Relaxed structures: β-Al0.25In0.5Ga1.25O3/β-Al0.5In0.25Ga1.25O3 on β-Al0.25In0.25Ga1.5O3(010)

Each layer is strained to the substrate's lattice, and an alloy is one ordered cell. In a superlattice, the layers' middles were held while the interfaces relaxed.

A superlattice of the two layers (Al10Ga36In10O84), relaxed in r2SCAN:
140
Lattice="5.838 0 0 -2.8594 12.0453 0 0 0 21.6439" pbc="T T T"
Ga 4.365 1.029 0.021
O 0.191 1.83 0.037
O 2.708 1.917 0.022
In 2.992 4.073 0.037
O 2.91 6.201 0.009
Ga -1.41 10.98 0.026
O 0.132 6.015 0.068
O -1.275 8.087 1.427
Ga 2.972 7.217 1.537
O 1.416 8.222 1.484
O 4.335 0.064 1.588
Al 1.321 1.802 1.582
O 1.487 3.764 1.581
O 4.358 3.968 1.598
Ga 0.044 4.931 1.575
Ga 1.647 10.216 1.564
O -1.383 12.001 1.569
Ga 4.373 1.067 3.142
O 0.211 1.836 3.146
O 2.706 1.918 3.13
In 2.969 4.08 3.143
O 2.921 6.23 3.115
In -0.026 7.984 3.109
O 0.238 10.127 3.145
O 2.839 10.151 3.136
Ga -1.384 11.054 3.15
O 0.13 5.852 3.176
O 4.356 0.108 4.719
Al 1.324 1.806 4.719
O 1.495 3.737 4.719
O 4.323 3.913 4.719
Ga 0.021 4.847 4.719
Ga 2.944 7.161 4.719
O -1.359 8.085 4.719
O 1.459 8.242 4.719
Ga 1.669 10.261 4.719
O -1.376 12.028 4.719
Ga 4.379 1.074 6.292
O 0.211 1.854 6.292
O 2.705 1.909 6.292
In 2.968 4.052 6.292
O 0.094 5.824 6.292
O 2.875 6.183 6.292
In -0.011 7.98 6.292
O 0.244 10.138 6.292
O 2.838 10.19 6.292
Ga -1.374 11.062 6.292
O 4.354 0.096 7.858
Al 1.323 1.807 7.862
O 1.496 3.737 7.861
O 4.323 3.91 7.861
Ga 0.02 4.844 7.852
Ga 2.945 7.178 7.86
O -1.354 8.1 7.874
O 1.449 8.239 7.871
Ga 1.661 10.245 7.859
O -1.377 12.025 7.863
Ga 4.369 1.067 9.423
O 0.206 1.84 9.422
O 2.702 1.917 9.438
In 2.966 4.082 9.428
O 0.13 5.849 9.394
O 0.238 10.122 9.429
O 2.839 10.136 9.435
Ga -1.387 11.04 9.42
O 2.924 6.23 9.451
In -0.026 7.976 9.471
O 4.334 0.062 10.97
Al 1.321 1.799 10.978
O 1.486 3.762 10.983
O 4.36 3.958 10.965
Ga 0.042 4.924 10.989
Ga 2.971 7.216 11.023
Ga 1.643 10.214 10.996
O -1.385 11.998 10.991
O -1.283 8.095 11.139
O 1.415 8.216 11.082
Ga 4.365 1.032 12.529
O 0.19 1.829 12.517
O 2.706 1.914 12.531
In 2.992 4.07 12.52
O 0.128 6.016 12.487
O 2.909 6.195 12.544
Ga -1.41 10.973 12.527
Ga 0.002 8.018 12.569
O 0.206 10.019 12.581
O 2.784 10.135 12.585
O 1.475 3.791 14.047
O 4.398 3.999 14.044
Ga 0.06 5.006 14.039
Ga 2.986 7.261 14.045
O 1.455 12.021 14.041
Al 1.317 1.796 14.05
O -1.204 8.052 14.069
O 1.397 8.235 14.053
Al 1.579 10.179 14.059
O -1.383 11.992 14.057
Ga 4.35 0.999 15.568
O 0.175 1.807 15.568
O 2.704 1.916 15.568
In 2.99 4.096 15.568
O 0.154 6.049 15.568
O 2.939 6.24 15.568
Ga 0.007 8.018 15.568
O 0.214 10.01 15.568
O 2.752 10.102 15.568
Ga -1.433 10.939 15.568
Al 1.313 1.788 17.087
O 1.474 3.789 17.087
O 4.396 4.003 17.087
Ga 0.06 5.004 17.087
Ga 2.991 7.275 17.087
O -1.201 8.077 17.087
O 1.397 8.241 17.087
Al 1.582 10.165 17.087
O -1.389 11.976 17.087
O 1.452 12.004 17.087
Ga 4.352 1.002 18.61
O 0.177 1.812 18.613
O 2.707 1.922 18.608
In 2.994 4.096 18.616
O 0.154 6.038 18.62
O 2.933 6.238 18.606
Ga 0.006 8.012 18.603
O 0.21 10.011 18.613
O 2.748 10.116 18.61
Ga -1.435 10.952 18.619
Al 1.316 1.802 20.14
O 1.478 3.791 20.145
Ga 2.987 7.255 20.138
O -1.199 8.04 20.116
O 1.401 8.236 20.134
Al 1.577 10.181 20.127
O -1.383 11.998 20.135
O 1.454 12.027 20.144
O 4.393 4.006 20.15
Ga 0.06 5.005 20.155
Ga 0.002 8.019 21.627
O 0.203 10.018 21.613
O 2.781 10.144 21.61
